Relaxed surfaces of RbGeBr3 (R3c)

Miller indices refer to the conventional cell with roughly a = 7.6 Å, c = 19.4 Å. A slab's termination, or an adsorbate's site, needn't be the most stable one. Unless it was free, the lattice is the bulk crystal's, which may come from another functional.

A (10-14) slab (36 Br, 12 Ge and 12 Rb atoms), relaxed in r2SCAN+rVV10 with the first 20 atoms held:
60
Lattice="7.7283 0 0 -0.0351 10.9418 0 0 0 39.3877" pbc="T T F"
Br 1.717 5.806 15.946
Br 5.962 10.714 16.094
Br 3.931 2.684 17.359
Ge 4.073 0.148 17.757
Rb 0.164 2.858 17.757
Ge 4.056 5.619 17.757
Rb 0.146 8.329 17.757
Br 3.914 8.155 18.156
Br 5.98 5.243 19.421
Br 1.734 0.335 19.569
Br 5.598 0.335 19.819
Br 2.116 5.243 19.967
Br 0.05 8.155 21.232
Ge 0.209 0.148 21.63
Rb 4.028 2.858 21.63
Ge 0.191 5.619 21.63
Rb 4.011 8.329 21.63
Br 0.067 2.684 22.029
Br 2.098 10.714 23.293
Br 5.581 5.806 23.442
Br 6.781 0.264 8.398
Br 6.885 5.683 8.507
Br 3.931 2.645 9.258
Ge 4.597 0.26 9.599
Ge 4.712 5.657 9.724
Rb 0.436 8.43 10.165
Rb 0.38 2.855 10.31
Br 4.677 8.098 10.439
Br 1.993 0.143 11.876
Br 5.696 0.578 11.868
Br 5.757 4.881 11.874
Br 2.084 5.532 12.06
Br 7.567 8.132 13.528
Ge 0.307 0.11 13.808
Ge 0.221 5.626 13.83
Rb 3.877 2.777 13.903
Rb 3.974 8.214 13.87
Br 0.343 2.649 14.219
Br 2.06 10.581 15.572
Br 5.595 5.711 15.706
Br 1.731 5.711 23.682
Br 5.924 10.581 23.816
Br 4.207 2.649 25.169
Rb 0.013 2.777 25.485
Rb 0.11 8.214 25.518
Ge 4.171 0.11 25.58
Ge 4.085 5.626 25.558
Br 3.702 8.132 25.86
Br 5.948 5.532 27.327
Br 5.857 0.143 27.511
Br 1.832 0.578 27.52
Br 1.893 4.881 27.514
Br 0.813 8.098 28.949
Rb 4.244 2.855 29.078
Rb 4.3 8.43 29.223
Ge 0.848 5.657 29.664
Ge 0.732 0.26 29.788
Br 0.067 2.645 30.129
Br 3.021 5.683 30.881
Br 2.917 0.264 30.99

A (10-14) slab (36 Br, 12 Ge and 12 Rb atoms), relaxed in r2SCAN+rVV10 with the first 20 atoms held:
60
Lattice="7.7283 0 0 -0.0351 10.9418 0 0 0 38.8871" pbc="T T F"
Br 5.598 0.335 15.696
Br 2.116 5.243 15.844
Br 0.05 8.155 17.109
Ge 0.209 0.148 17.507
Rb 4.028 2.858 17.507
Ge 0.191 5.619 17.507
Rb 4.011 8.329 17.507
Br 0.067 2.684 17.906
Br 2.098 10.714 19.17
Br 5.581 5.806 19.318
Br 1.717 5.806 19.569
Br 5.962 10.714 19.717
Br 3.931 2.684 20.982
Ge 4.073 0.148 21.38
Rb 0.164 2.858 21.38
Ge 4.056 5.619 21.38
Rb 0.146 8.329 21.38
Br 3.914 8.155 21.778
Br 5.98 5.243 23.043
Br 1.734 0.335 23.191
Br 2.61 5.796 8.188
Br 4.9 0.308 8.323
Ge 0.435 5.851 9.413
Ge 7.063 0.393 9.568
Br 0.287 8.312 9.626
Rb 3.565 3.041 10.032
Br 7.044 2.827 10.057
Rb 3.691 8.531 10.151
Br 5.511 5.983 11.498
Br 2.005 0.276 11.563
Br 1.523 5.507 11.704
Br 5.981 10.695 11.828
Br 4.019 2.797 13.405
Ge 4.014 5.741 13.532
Ge 3.794 0.286 13.562
Rb 7.659 2.754 13.598
Rb 0.028 8.237 13.555
Br 3.654 8.255 13.899
Br 5.949 5.489 15.2
Br 1.765 0.364 15.38
Br 5.629 0.364 23.507
Br 2.085 5.489 23.687
Br 7.519 8.255 24.988
Ge 7.658 0.286 25.325
Rb 3.795 2.754 25.289
Rb 3.892 8.237 25.332
Ge 0.15 5.741 25.355
Br 0.155 2.797 25.482
Br 2.117 10.695 27.059
Br 5.387 5.507 27.183
Br 5.869 0.276 27.324
Br 1.647 5.983 27.389
Rb 7.555 8.531 28.736
Br 3.18 2.827 28.83
Rb 7.429 3.041 28.856
Ge 3.199 0.393 29.319
Br 4.151 8.312 29.261
Ge 4.299 5.851 29.474
Br 1.036 0.308 30.565
Br 6.474 5.796 30.699
